Relaxed surfaces of GeSiCo5Ni (P21/m)

Miller indices refer to the conventional cell with roughly a = 5.6 Å, b = 4.0 Å, c = 7.9 Å, beta = 90.2°. A slab's termination, or an adsorbate's site, needn't be the most stable one. Unless it was free, the lattice is the bulk crystal's, which may come from another functional.

A (001) slab (10 Co, 2 Ge, 2 Ni and 2 Si atoms, net moment 17.2 μB), relaxed in r2SCAN:
16
Lattice="3.9969 0 0 0 5.5118 0 0 0 20.0532" pbc="T T F"
Ge 0.999 1.299 6.897
Co 2.998 2.741 7.128
Co 0.999 4.049 7.085
Ni 2.998 5.434 7.143
Si 2.998 4.121 9.045
Co 0.999 5.499 9.04
Co 2.998 1.391 9.058
Co 0.999 2.717 9.056
Si 0.999 1.356 11.008
Co 2.998 2.76 10.997
Co 0.999 4.087 10.996
Co 2.998 5.49 11.013
Ni 0.999 0.044 12.911
Co 0.999 2.736 12.925
Co 2.998 1.428 12.969
Ge 2.998 4.178 13.156

A (001) slab with O added as an adsorbate (20 Co, 4 Ge, 4 Ni, 1 O and 4 Si atoms, net moment 35.2 μB), relaxed in r2SCAN with the first 16 atoms held:
33
Lattice="3.9969 5.5118 0 -3.9969 5.5118 0 0 0 20.0532" pbc="T T F"
Ge -2.998 6.811 5.647
Ge 0.999 6.811 5.647
Co 0.999 4.049 5.835
Co 0.999 9.561 5.835
Co -0.999 2.741 5.878
Ni -0.999 5.434 5.893
Ni 2.998 5.434 5.893
Co -0.999 8.253 5.878
Co -0.999 1.391 7.808
Co 0.999 2.717 7.806
Si -0.999 4.121 7.795
Co -2.998 5.499 7.79
Co 0.999 5.499 7.79
Co -0.999 6.902 7.808
Co 0.999 8.229 7.806
Si -0.999 9.633 7.795
Co -0.992 2.763 9.743
Co 0.995 4.081 9.734
Co 3.014 5.489 9.749
Si -3.006 6.873 9.728
Co -0.999 5.527 9.784
Si 1.012 6.864 9.767
Co -0.999 8.244 9.777
Co 1.009 9.629 9.753
Ni 1.025 5.493 11.639
Co 1.022 8.286 11.649
Co 1.013 2.708 11.689
Ni -3.012 5.563 11.697
Co 2.93 6.921 11.738
Ge -0.957 4.144 11.883
Ge 3.023 4.177 11.871
Co -0.914 6.924 11.882
O -2.456 6.909 12.911

A (001) slab (20 Co, 4 Ge, 4 Ni and 4 Si atoms, net moment 35.7 μB), relaxed in r2SCAN with the first 16 atoms held:
32
Lattice="3.9969 5.5118 0 -3.9969 5.5118 0 0 0 20.0532" pbc="T T F"
Ge -2.998 6.811 5.647
Ge 0.999 6.811 5.647
Co 0.999 4.049 5.835
Co 0.999 9.561 5.835
Co -0.999 2.741 5.878
Ni -0.999 5.434 5.893
Ni 2.998 5.434 5.893
Co -0.999 8.253 5.878
Co -0.999 1.391 7.808
Co 0.999 2.717 7.806
Si -0.999 4.121 7.795
Co -2.998 5.499 7.79
Co 0.999 5.499 7.79
Co -0.999 6.902 7.808
Co 0.999 8.229 7.806
Si -0.999 9.633 7.795
Co -0.997 2.764 9.745
Co 0.987 4.092 9.739
Co 0.996 9.614 9.735
Co -1.007 5.497 9.758
Co 3.002 5.484 9.757
Si -2.992 6.89 9.773
Si 1.001 6.853 9.763
Co -1.002 8.271 9.752
Co -0.985 1.419 11.714
Co 1.019 2.734 11.677
Ni -2.981 5.543 11.65
Ni 1.018 5.537 11.661
Co -0.977 6.928 11.736
Co 1.016 8.235 11.674
Ge -0.982 4.164 11.916
Ge 3.013 4.164 11.91
